Relaxed point defects in VHoO4 (I41/a)

Each is one defect in a periodic cell, named by the atoms that it adds and removes. Nearby atoms may have rearranged, and its site needn't be the most stable one. Unless it was free, the lattice is the bulk crystal's, which may come from another functional.

V in place of one O atom (Ho10O39V11, charge +1, atomic moments summing to 1.8 μB), loosely relaxed in r2SCAN:
60
Lattice="7.5058 2.5019 -5.558 -2.5019 7.5058 -5.558 7.5058 2.5019 5.558" pbc="T T T"
O 5.805 10.041 -8.72
O 6.681 7.67 -7.892
O 8.274 10.01 -7.812
Ho 5.013 8.754 -6.928
O 6.205 5.494 -6.089
O 8.799 7.016 -6.111
O 3.714 7.011 -6.034
O 6.307 10.417 -5.932
O 3.682 4.489 -5.069
O 6.187 3.018 -5.019
O 8.716 4.631 -5.038
O 6.327 7.833 -5.014
O 1.215 8.032 -5.031
O 3.823 9.445 -5.024
O 8.888 9.469 -4.992
V 7.542 6.264 -4.875
Ho 10.265 6.22 -4.163
V 7.49 8.905 -4.17
Ho 10.01 11.272 -4.162
V 2.454 3.697 -4.136
V 7.463 3.708 -4.099
Ho 4.777 6.225 -4.127
Ho -0.021 6.291 -4.137
V 2.514 8.742 -4.143
O 6.711 5.233 -3.352
O 3.278 2.471 -3.242
O 1.688 4.964 -3.228
O 3.205 7.465 -3.207
O 6.704 10.041 -3.159
O 11.727 10.058 -3.244
O 0.822 2.366 -2.341
O 5.8 2.541 -2.326
O 4.235 5.029 -2.257
O 9.239 5.04 -2.27
O 5.807 7.541 -2.28
O 10.696 7.477 -2.324
O 9.198 9.982 -2.328
V -0.025 3.747 -1.687
Ho 2.472 1.258 -1.358
V 5.017 3.757 -1.385
V 9.988 3.751 -1.363
V 9.969 8.752 -1.397
Ho 7.458 6.214 -1.34
Ho 2.486 6.257 -1.337
Ho 12.517 6.268 -1.331
V 5.021 8.781 -1.35
O 3.796 2.956 -0.461
O 6.307 4.469 -0.483
O 11.263 4.487 -0.464
O 3.753 8.013 -0.463
O 8.662 8.01 -0.547
O 6.23 9.578 -0.383
O 3.828 5.495 0.499
O 8.711 5.469 0.484
O 6.286 7.024 0.493
Ho 7.507 3.731 1.433
V 5.031 6.311 1.434
O 4.335 2.53 2.341
O 5.816 5.074 2.378
O 6.741 2.531 3.321

V in place of one O atom (Ho10O39V11, charge +3, atomic moments summing to 1.8 μB), loosely relaxed in r2SCAN:
60
Lattice="7.5058 2.5019 -5.558 -2.5019 7.5058 -5.558 7.5058 2.5019 5.558" pbc="T T T"
O 5.771 10.057 -8.735
O 6.678 7.707 -7.884
O 8.27 10.037 -7.798
Ho 4.927 8.673 -6.935
O 6.242 5.532 -6.135
O 8.787 7.041 -6.131
O 3.722 6.949 -6.012
O 6.364 10.255 -5.885
O 3.67 4.461 -5.063
O 6.203 3.074 -4.996
O 8.706 4.697 -5.01
V 7.501 6.37 -4.994
O 1.209 8.05 -4.999
O 3.82 9.421 -5.028
O 8.943 9.44 -4.957
O 6.268 7.775 -4.923
V 7.285 9.28 -4.56
Ho 10.334 6.155 -4.164
V 2.446 3.655 -4.144
V 7.502 3.735 -4.11
Ho 4.753 6.21 -4.105
Ho -0.005 6.285 -4.144
V 2.528 8.724 -4.126
Ho 10.036 11.274 -4.132
O 6.834 5.308 -3.415
O 3.29 2.455 -3.247
O 1.647 4.892 -3.21
O 3.2 7.443 -3.185
O 11.712 10.039 -3.234
O 6.695 10.051 -3.193
O 0.829 2.355 -2.364
O 10.593 7.471 -2.362
O 5.824 2.556 -2.337
O 4.271 5.011 -2.26
O 9.257 5.013 -2.278
O 5.808 7.516 -2.213
O 9.236 10.033 -2.248
V 0.009 3.771 -1.777
Ho 2.492 1.233 -1.372
V 5.019 3.738 -1.377
V 10.027 3.782 -1.356
V 9.942 8.742 -1.376
Ho 7.444 6.206 -1.258
Ho 2.549 6.267 -1.325
Ho 12.519 6.298 -1.325
V 5.033 8.773 -1.317
O 3.79 2.932 -0.479
O 6.316 4.445 -0.471
O 11.302 4.486 -0.478
O 8.632 8 -0.523
O 3.767 8.013 -0.412
O 6.222 9.611 -0.348
O 8.745 5.354 0.45
O 3.833 5.454 0.483
O 6.293 7.01 0.529
V 5.004 6.308 1.425
Ho 7.401 3.746 1.472
O 4.378 2.54 2.355
O 5.792 5.096 2.404
O 6.746 2.521 3.35

V in place of one O atom (Ho10O39V11, charge +5, atomic moments summing to 1.9 μB), loosely relaxed in r2SCAN:
60
Lattice="7.5058 2.5019 -5.558 -2.5019 7.5058 -5.558 7.5058 2.5019 5.558" pbc="T T T"
O 5.799 9.958 -8.726
O 6.689 7.712 -7.833
O 8.227 10.068 -7.763
Ho 4.854 8.676 -7.014
O 6.394 5.558 -6.296
O 3.827 6.887 -6.03
O 8.825 6.938 -5.992
O 6.32 10.239 -5.881
O 6.258 3.069 -5.031
O 3.702 4.48 -5.006
V 7.433 6.012 -5.049
O 1.206 8.068 -5.01
O 3.869 9.349 -5.017
O 8.68 4.592 -4.928
O 8.851 9.432 -4.893
O 6.525 7.673 -4.705
V 7.197 9.281 -4.641
V 2.478 3.636 -4.157
Ho 10.348 6.191 -4.2
Ho -0.005 6.319 -4.16
V 2.509 8.744 -4.128
Ho 10.03 11.274 -4.134
V 7.406 3.653 -3.955
Ho 4.716 6.337 -3.998
O 6.742 5.317 -3.408
O 3.3 2.452 -3.247
O 6.713 10.038 -3.246
O 11.693 10.026 -3.248
O 1.6 4.864 -3.138
O 3.108 7.467 -3.139
O 5.911 2.701 -2.472
O 0.821 2.39 -2.434
O 10.546 7.458 -2.363
O 9.2 5.012 -2.31
O 4.196 5.049 -2.249
O 5.731 7.521 -2.185
O 9.281 10.079 -2.206
V 0.336 3.969 -1.937
Ho 2.5 1.208 -1.37
V 5.011 3.788 -1.423
V 10 3.832 -1.358
Ho 12.483 6.31 -1.366
V 9.976 8.749 -1.362
Ho 2.54 6.319 -1.266
V 4.998 8.804 -1.298
Ho 7.444 6.277 -1.242
O 3.86 2.909 -0.506
O 6.299 4.473 -0.5
O 11.285 4.522 -0.481
O 8.683 8.018 -0.475
O 3.727 8.037 -0.387
O 6.263 9.573 -0.395
O 8.793 5.334 0.422
O 3.798 5.48 0.442
O 6.329 6.997 0.569
V 4.987 6.301 1.401
Ho 7.33 3.761 1.454
O 4.368 2.558 2.345
O 5.67 5.024 2.339
O 6.747 2.562 3.351

V in place of one O atom (Ho10O39V11, charge +7), loosely relaxed in r2SCAN:
60
Lattice="7.5058 2.5019 -5.558 -2.5019 7.5058 -5.558 7.5058 2.5019 5.558" pbc="T T T"
O 5.726 10.003 -8.704
O 6.65 7.54 -7.916
O 8.218 9.979 -7.776
Ho 4.801 8.671 -6.974
O 6.379 5.53 -6.185
O 8.736 7.04 -6.062
O 3.799 6.905 -5.98
O 6.33 10.211 -5.868
O -1.412 7.36 -5.723
O 3.721 4.468 -5.068
O 8.798 4.791 -5.065
O 6.148 3.06 -4.972
V 7.428 6.059 -5.046
O 1.214 8.044 -5.03
O 3.864 9.372 -4.993
O 8.837 9.428 -4.875
O 6.575 7.639 -4.666
V 7.197 9.307 -4.595
V 7.665 3.451 -4.38
V 2.515 3.593 -4.251
Ho 0.01 6.328 -4.189
Ho 10.413 6.231 -4.14
V 2.517 8.718 -4.13
Ho 10.01 11.245 -4.073
Ho 4.712 6.269 -4.002
O 6.897 5.24 -3.579
O 3.25 2.449 -3.257
O 1.649 4.898 -3.192
O 11.698 10.024 -3.231
O 6.716 10.097 -3.219
O 3.151 7.456 -3.143
O 0.717 2.461 -2.401
O 5.745 2.51 -2.307
O 4.22 5.025 -2.273
O 9.246 4.983 -2.308
O 10.537 7.454 -2.289
O 5.778 7.592 -2.153
O 9.251 10.032 -2.198
V 0.508 4.095 -2.078
V 5.017 3.762 -1.393
V 10.012 3.78 -1.385
Ho 12.448 6.266 -1.366
Ho 2.578 1.273 -1.35
Ho 7.467 6.233 -1.265
Ho 2.609 6.381 -1.259
V 9.949 8.744 -1.314
V 5.001 8.823 -1.263
O 3.812 2.965 -0.455
O 6.326 4.466 -0.514
O 11.25 4.479 -0.444
O 8.633 8.005 -0.445
O 3.723 8.096 -0.393
O 8.762 5.332 0.425
O 3.781 5.543 0.453
O 6.3 7.052 0.527
Ho 7.291 3.758 1.434
V 5 6.312 1.413
O 5.602 4.965 2.316
O 4.357 2.479 2.393
O 6.773 2.545 3.371

V in place of one O atom (Ho10O39V11, charge +2, atomic moments summing to 0.7 μB), loosely relaxed in r2SCAN:
60
Lattice="7.5058 2.5019 -5.558 -2.5019 7.5058 -5.558 7.5058 2.5019 5.558" pbc="T T T"
O 5.773 10.035 -8.733
O 6.685 7.677 -7.909
O 8.272 10.023 -7.796
Ho 4.966 8.671 -6.914
O 6.205 5.535 -6.134
O 8.765 7.043 -6.13
O 3.69 6.972 -6.009
O 6.403 10.226 -5.83
O 3.674 4.461 -5.071
O 6.195 3.083 -5.005
O 8.69 4.727 -4.979
O 6.198 7.771 -5.018
O 1.19 8.057 -5.004
O 3.795 9.442 -5.034
O 8.969 9.493 -5.004
V 7.481 6.393 -4.928
V 7.371 9.142 -4.474
Ho 10.278 6.221 -4.16
V 2.451 3.66 -4.146
V 7.492 3.732 -4.092
Ho 4.736 6.209 -4.121
Ho -0.009 6.287 -4.145
V 2.504 8.745 -4.128
Ho 10.046 11.283 -4.144
O 6.808 5.306 -3.389
O 3.287 2.453 -3.249
O 1.676 4.914 -3.224
O 3.187 7.456 -3.198
O 6.717 9.988 -3.157
O 11.727 10.033 -3.235
O 0.825 2.346 -2.346
O 5.818 2.555 -2.321
O 4.275 5.01 -2.257
O 10.642 7.472 -2.339
O 9.24 10.039 -2.274
O 9.243 4.967 -2.236
O 5.781 7.508 -2.232
V -0.018 3.75 -1.731
Ho 2.494 1.24 -1.373
V 5.026 3.744 -1.361
V 9.943 8.75 -1.394
V 10.027 3.745 -1.313
Ho 7.461 6.219 -1.307
Ho 2.54 6.269 -1.33
Ho 12.52 6.292 -1.341
V 5.039 8.782 -1.339
O 3.777 2.953 -0.469
O 6.337 4.453 -0.475
O 11.31 4.493 -0.474
O 8.636 8.013 -0.537
O 3.776 8.031 -0.431
O 6.225 9.616 -0.36
O 8.741 5.376 0.454
O 3.844 5.475 0.475
O 6.299 7.022 0.504
V 5.031 6.306 1.42
Ho 7.465 3.716 1.459
O 4.339 2.55 2.346
O 5.812 5.074 2.373
O 6.738 2.522 3.325

V in place of one O atom (Ho10O39V11, charge +4, atomic moments summing to 2.8 μB), loosely relaxed in r2SCAN:
60
Lattice="7.5058 2.5019 -5.558 -2.5019 7.5058 -5.558 7.5058 2.5019 5.558" pbc="T T T"
O 5.838 9.984 -8.658
O 6.683 7.704 -7.871
O 8.278 10.041 -7.769
Ho 4.884 8.672 -6.993
O 6.351 5.576 -6.269
O 3.803 6.897 -6.023
O 8.836 6.979 -6.02
O 6.333 10.275 -5.878
V 7.454 6.078 -5.061
O 6.155 3.09 -5.031
O 3.673 4.485 -5.028
O 1.219 8.056 -4.999
O 3.859 9.367 -5.02
O 8.696 4.64 -4.941
O 8.867 9.414 -4.88
O 6.454 7.744 -4.79
V 7.202 9.305 -4.64
V 2.464 3.643 -4.158
Ho 10.338 6.169 -4.186
Ho -0.022 6.326 -4.152
V 2.525 8.729 -4.121
Ho 10.033 11.291 -4.139
V 7.423 3.629 -3.979
Ho 4.752 6.288 -4.019
O 6.822 5.373 -3.415
O 3.284 2.453 -3.249
O 3.158 7.45 -3.151
O 6.712 10.048 -3.237
O 11.693 10.024 -3.242
O 1.602 4.869 -3.147
O 0.812 2.373 -2.43
O 5.865 2.614 -2.411
O 10.527 7.472 -2.37
O 4.222 5.022 -2.263
O 9.246 5.027 -2.292
O 5.753 7.529 -2.192
O 9.258 10.08 -2.198
V 0.3 3.95 -1.941
V 5.02 3.756 -1.412
V 10.019 3.806 -1.384
V 9.955 8.755 -1.362
Ho 2.483 1.225 -1.348
Ho 2.553 6.292 -1.277
Ho 7.449 6.255 -1.267
Ho 12.508 6.296 -1.332
V 4.999 8.797 -1.301
O 3.841 2.911 -0.492
O 6.314 4.457 -0.506
O 11.276 4.498 -0.475
O 8.652 8.023 -0.49
O 3.737 8.021 -0.391
O 6.24 9.586 -0.377
O 8.766 5.356 0.438
O 3.806 5.468 0.447
O 6.318 6.99 0.558
Ho 7.333 3.758 1.446
V 4.985 6.299 1.404
O 5.684 5.027 2.347
O 4.372 2.536 2.357
O 6.747 2.547 3.34

V in place of one O atom (Ho10O39V11, charge +6, atomic moments summing to 0.9 μB), loosely relaxed in r2SCAN:
60
Lattice="7.5058 2.5019 -5.558 -2.5019 7.5058 -5.558 7.5058 2.5019 5.558" pbc="T T T"
O 5.784 9.898 -8.731
O 6.687 7.559 -7.892
O 8.217 10.002 -7.762
Ho 4.853 8.661 -6.98
O 6.347 5.576 -6.235
O 8.788 6.945 -6.056
O 3.813 6.881 -6.017
O 6.32 10.231 -5.88
O 6.288 3.075 -5.015
O 3.76 4.461 -5.044
V 7.382 5.997 -5.042
O 1.195 8.081 -5.015
O 3.845 9.365 -5.027
O 8.669 4.608 -4.91
O 8.857 9.416 -4.867
O 6.501 7.702 -4.708
V 7.195 9.295 -4.618
V 2.544 3.599 -4.235
Ho 10.344 6.18 -4.181
Ho -0.02 6.347 -4.213
V 2.497 8.747 -4.13
Ho 10.054 11.261 -4.108
Ho 4.723 6.346 -3.989
V 7.418 3.641 -3.92
O 6.745 5.325 -3.396
O 3.294 2.449 -3.249
O 1.657 4.902 -3.186
O 11.7 10.001 -3.215
O 6.706 10.089 -3.243
O 3.108 7.478 -3.138
O 5.927 2.712 -2.463
O 0.731 2.457 -2.421
O 9.183 4.955 -2.297
O 4.177 5.055 -2.253
O 10.506 7.433 -2.348
O 5.725 7.536 -2.179
O 9.273 10.087 -2.19
V 0.539 4.096 -2.06
Ho 2.507 1.217 -1.353
V 5.008 3.802 -1.424
V 10.012 3.789 -1.367
Ho 12.488 6.284 -1.374
V 9.968 8.748 -1.361
Ho 7.441 6.282 -1.255
V 5.012 8.828 -1.298
Ho 2.6 6.407 -1.226
O 3.844 2.929 -0.516
O 6.287 4.491 -0.498
O 11.281 4.492 -0.465
O 8.689 8.014 -0.456
O 3.758 8.069 -0.353
O 6.283 9.597 -0.41
O 8.799 5.339 0.427
O 3.777 5.484 0.456
O 6.331 6.987 0.57
Ho 7.299 3.749 1.428
V 4.987 6.288 1.407
O 5.626 4.981 2.327
O 4.334 2.529 2.37
O 6.748 2.568 3.342

One O vacancy (Ho28O111V28, charge +2), relaxed in r2SCAN:
167
Lattice="0 -5.0039 -11.116 -2.5019 12.5097 -5.558 12.5097 -2.5019 5.558" pbc="T T T"
O -1.77 7.502 -14.375
O 0.768 2.484 -13.402
O -0.762 5.038 -13.419
O 0.725 7.491 -13.424
V 0.089 3.823 -12.593
V 0.006 -1.237 -12.487
V 4.99 3.761 -12.495
Ho 2.52 6.3 -12.516
O 1.29 -0.52 -11.56
O 3.722 3.002 -11.582
O 1.307 4.496 -11.631
O 6.269 4.497 -11.593
O -1.295 8.025 -11.611
O -1.159 2.906 -11.54
O 1.295 -3.036 -10.652
O 3.746 0.479 -10.668
O -1.269 5.465 -10.663
O 1.321 1.952 -10.558
O 6.283 1.986 -10.61
O 3.723 5.528 -10.628
O 8.726 5.545 -10.6
O 1.261 6.985 -10.636
V -0.356 1.868 -10.294
Ho 2.603 -1.341 -9.815
V 0.011 -3.728 -9.724
V 4.988 1.252 -9.736
V 10.002 1.259 -9.714
Ho 2.557 3.78 -9.691
Ho 7.501 3.766 -9.724
V -0.014 6.248 -9.737
V 5.003 6.261 -9.718
O -0.834 2.645 -8.884
O 5.743 -5.047 -8.835
O 4.274 -2.491 -8.835
O 5.684 -0.029 -8.812
O 10.754 0.005 -8.771
O 4.239 2.514 -8.819
O 9.269 2.546 -8.819
O 0.741 4.973 -8.844
O 5.733 4.981 -8.81
O -0.756 7.512 -8.826
O 4.268 7.539 -8.814
O 3.031 -0.013 -7.972
O 1.756 -2.437 -7.863
O 8.217 -0.023 -7.877
O 1.69 2.527 -7.859
O 6.754 2.531 -7.853
O 1.753 7.53 -7.851
O 8.231 -5.025 -7.845
O 6.751 -2.467 -7.838
O 3.233 4.977 -7.838
O 8.234 5.001 -7.84
O 6.782 7.545 -7.825
O -1.765 9.976 -7.844
V 2.48 -3.74 -6.967
Ho 4.969 -1.252 -6.95
Ho 9.912 -1.298 -7.01
V 2.43 1.258 -6.964
V 7.489 1.252 -6.961
Ho 10.003 -6.25 -6.938
V 7.497 -3.748 -6.944
Ho 4.975 3.736 -6.942
Ho -0.017 3.793 -6.938
Ho 9.98 3.785 -6.942
V 7.47 6.245 -6.921
V 2.49 6.262 -6.939
Ho -0.009 8.754 -6.94
Ho 4.994 8.768 -6.942
Ho -0.072 -1.35 -6.841
O 3.765 -3.021 -6.059
O 1.127 0.484 -6.119
O 6.219 0.505 -6.06
O 3.759 1.95 -6.086
O 8.787 1.989 -6.066
O 6.222 -4.484 -6.038
O 11.238 -4.491 -6.044
O 8.782 -3.017 -6.034
O 1.207 5.52 -6.041
O 6.2 5.495 -6.031
O -1.238 7.006 -6.018
O 3.763 7.005 -6.039
O 8.749 6.963 -5.99
O 1.222 10.511 -6.046
O 8.785 -5.511 -5.057
O 1.204 -2.019 -5.05
O 6.235 -1.984 -5.076
O 3.737 -0.519 -5.114
O 8.815 -0.502 -5.081
O 1.219 2.995 -5.09
O 6.205 3.001 -5.074
O 3.753 4.484 -5.08
O 1.22 8.01 -5.059
O 6.212 8.011 -5.058
O -1.225 9.498 -5.056
O 3.761 9.505 -5.061
O 11.296 -2.062 -5.022
O 8.77 4.467 -5.05
Ho 4.998 -3.752 -4.167
V 2.488 -1.264 -4.171
V 7.523 -1.251 -4.18
Ho 4.979 1.231 -4.188
Ho -0.025 1.256 -4.18
V 2.482 3.747 -4.171
V 7.451 3.778 -4.164
Ho -0.017 6.249 -4.165
Ho 4.971 6.265 -4.17
V 2.49 8.759 -4.159
Ho -0.01 11.28 -4.199
Ho 10.01 -3.767 -4.14
Ho 9.838 1.385 -4.124
Ho 9.993 6.237 -4.129
V 7.48 8.75 -4.142
O 11.832 -4.893 -3.276
O 3.24 -2.529 -3.267
O 8.277 -2.509 -3.253
O 1.742 0.027 -3.293
O 6.782 0.033 -3.293
O 3.23 2.462 -3.287
O 1.744 5.024 -3.26
O 6.735 5.056 -3.267
O 3.226 7.482 -3.255
O 8.18 2.519 -3.217
O 8.235 7.485 -3.237
O 1.702 10.003 -3.227
O 5.747 -2.528 -2.302
O 10.871 -2.5 -2.306
O 4.259 0.01 -2.318
O 9.261 0.039 -2.292
O 0.731 2.5 -2.298
O 5.73 2.466 -2.309
O 10.722 2.514 -2.288
O 4.255 5.011 -2.315
O 9.244 5.042 -2.265
O 5.724 7.487 -2.282
O 4.24 10.033 -2.288
O -0.744 5.069 -2.249
V 4.996 -1.26 -1.4
V 10.027 -1.254 -1.421
Ho 2.49 1.232 -1.429
Ho 7.49 1.235 -1.375
V 5.014 3.744 -1.411
V 9.984 3.772 -1.355
Ho 2.553 6.214 -1.394
Ho 7.496 6.276 -1.375
V 9.997 8.757 -1.394
O 8.763 -2.004 -0.506
O 1.272 -0.514 -0.497
O 6.272 -0.519 -0.494
O 11.266 -0.483 -0.501
O 3.741 2.976 -0.512
O 8.718 3.004 -0.463
O 6.28 4.488 -0.5
O 8.727 8.03 -0.473
O 11.26 -3.018 0.511
O 3.728 0.503 0.465
O 8.715 0.5 0.489
O 6.278 1.981 0.481
O 11.273 1.998 0.496
O 8.731 5.513 0.501
Ho 7.513 -1.263 1.387
V 5.008 1.227 1.373
V 9.989 1.246 1.382
Ho 7.476 3.756 1.379
O 9.249 -2.476 2.31
O 10.731 -0.017 2.292
O 9.239 2.527 2.288
O 11.762 -2.466 3.273

Ho in place of one V atom (Ho29O112V27, charge -2), relaxed in r2SCAN:
168
Lattice="0 -5.0039 -11.116 -2.5019 12.5097 -5.558 12.5097 -2.5019 5.558" pbc="T T T"
Ho 0.011 6.227 -15.218
O -1.514 7.285 -14.161
O 0.761 2.43 -13.391
O -0.721 4.888 -13.384
O 0.876 7.445 -13.374
Ho 2.533 6.241 -12.495
V 0.059 -1.302 -12.401
V 0.034 3.687 -12.445
O 1.309 -0.361 -11.633
O -1.267 2.957 -11.559
O 3.707 3.026 -11.626
O 1.305 4.5 -11.589
O 6.172 4.46 -11.618
O -1.249 8.021 -11.554
O 1.459 -2.753 -10.85
O 8.542 5.258 -10.842
O 3.755 0.536 -10.649
O 6.27 1.948 -10.649
O 1.279 2.046 -10.628
O -1.25 5.49 -10.627
O 3.726 5.525 -10.614
O 1.282 6.993 -10.603
Ho 2.52 -1.23 -9.794
Ho 7.487 3.729 -9.791
Ho -0.005 -3.746 -9.718
V 5.011 1.248 -9.713
V 0.004 1.278 -9.736
Ho 2.515 3.767 -9.722
V -0.001 6.264 -9.712
V 4.984 6.278 -9.697
O 5.771 -5.041 -8.842
O 4.251 -2.486 -8.844
O 10.754 -0.08 -8.817
O 0.758 0.026 -8.827
O 5.746 -0.05 -8.83
O 4.276 2.546 -8.829
O 9.253 2.471 -8.819
O -0.729 2.551 -8.814
O 0.757 4.998 -8.805
O 5.752 4.989 -8.826
O -0.753 7.542 -8.812
O 4.186 7.559 -8.836
O 1.657 -2.536 -7.961
O 8.336 5.043 -7.954
O 6.75 -2.485 -7.866
O 3.256 5.002 -7.853
O 8.221 -5.035 -7.849
O 8.254 -0.057 -7.844
O 3.247 -0.013 -7.841
O 6.769 2.507 -7.842
O 1.778 2.554 -7.847
O 1.735 7.557 -7.833
O 6.595 7.563 -7.827
O -1.768 10.077 -7.782
V 7.549 6.322 -7.053
V 2.441 -3.812 -7.05
V 7.491 -3.758 -6.955
Ho 4.972 -1.274 -6.967
Ho -0.059 -1.231 -6.982
Ho 10.057 3.74 -6.974
Ho 5.041 3.77 -6.965
V 2.497 6.274 -6.958
Ho 4.948 8.793 -6.952
Ho 9.999 -6.305 -6.908
Ho 10.025 -1.289 -6.936
V 7.514 1.228 -6.948
V 2.507 1.267 -6.945
Ho 0.016 3.761 -6.942
Ho -0.031 8.788 -6.933
O 6.194 -4.477 -6.055
O 3.665 -3.002 -6.117
O 8.77 -3.012 -6.064
O 6.327 5.512 -6.111
O 1.195 10.526 -6.072
O 1.229 0.545 -6.042
O 6.23 0.482 -6.05
O 3.792 2.009 -6.047
O 8.782 1.961 -6.036
O 1.237 5.52 -6.043
O -1.217 6.993 -6.034
O 3.773 7.008 -6.048
O 8.736 7.009 -6.007
O 11.291 -4.587 -5.935
O 8.734 -5.492 -5.063
O 6.19 -1.998 -5.091
O 11.236 -2.009 -5.05
O 1.167 -1.949 -5.062
O 3.765 -0.513 -5.083
O 8.787 -0.527 -5.07
O 1.249 3.022 -5.082
O 6.253 3 -5.102
O 3.816 4.505 -5.097
O 8.825 4.485 -5.075
O 1.211 8.013 -5.057
O 6.192 8.041 -5.068
O 3.742 9.526 -5.093
O -1.235 9.485 -5.049
Ho 4.953 -3.736 -4.194
V 2.468 -1.23 -4.181
V 7.475 -1.244 -4.198
Ho 10.014 1.241 -4.167
Ho 0.002 1.257 -4.164
Ho 5 1.251 -4.19
V 7.537 3.74 -4.205
V 2.528 3.77 -4.193
Ho 5.042 6.253 -4.21
Ho 10.008 6.282 -4.163
V 2.5 8.752 -4.172
V 7.492 8.756 -4.178
Ho 9.974 -3.723 -4.103
Ho 0.008 6.236 -4.143
O 3.195 -2.525 -3.29
O 8.193 -2.492 -3.257
O 6.765 0.038 -3.29
O 1.776 0.064 -3.271
O 3.269 2.511 -3.27
O 8.274 2.478 -3.277
O 6.78 5.007 -3.301
O 1.792 5.051 -3.301
O 3.278 7.484 -3.288
O 8.235 7.466 -3.299
O 1.769 10.001 -3.242
O 11.497 -4.78 -3.044
O 5.698 -2.505 -2.324
O 10.712 -2.392 -2.278
O 4.276 0.036 -2.31
O 9.263 0.074 -2.272
O 0.745 2.517 -2.338
O 5.785 2.464 -2.349
O 10.771 2.49 -2.29
O 9.282 5.038 -2.291
O 4.294 5.052 -2.329
O 5.75 7.436 -2.313
O 4.244 10.029 -2.341
O -0.74 4.929 -2.223
V 5.06 3.763 -1.459
V 4.971 8.729 -1.456
V 4.985 -1.235 -1.394
Ho 2.501 1.303 -1.361
Ho 7.498 1.256 -1.399
V 10.019 3.757 -1.387
Ho 7.503 6.225 -1.411
Ho 2.542 6.266 -1.411
V 9.983 -1.184 -1.328
V 9.942 8.809 -1.292
O 8.694 -1.976 -0.481
O 6.287 -0.507 -0.508
O 3.843 3.036 -0.514
O 8.748 2.993 -0.498
O 6.326 4.466 -0.519
O 8.698 7.869 -0.514
O 11.29 -0.454 -0.444
O 1.209 -0.42 -0.378
O 11.239 -2.973 0.464
O 3.755 0.491 0.481
O 8.749 0.5 0.48
O 6.303 1.978 0.485
O 11.309 1.998 0.518
O 8.739 5.453 0.495
Ho 7.504 -1.251 1.385
V 5.015 1.24 1.385
V 10.026 1.23 1.4
Ho 7.508 3.731 1.391
V 10.005 6.213 1.4
O 9.246 -2.5 2.308
O 10.731 -0.054 2.305
O 9.268 2.499 2.295
O 11.763 -2.51 3.219
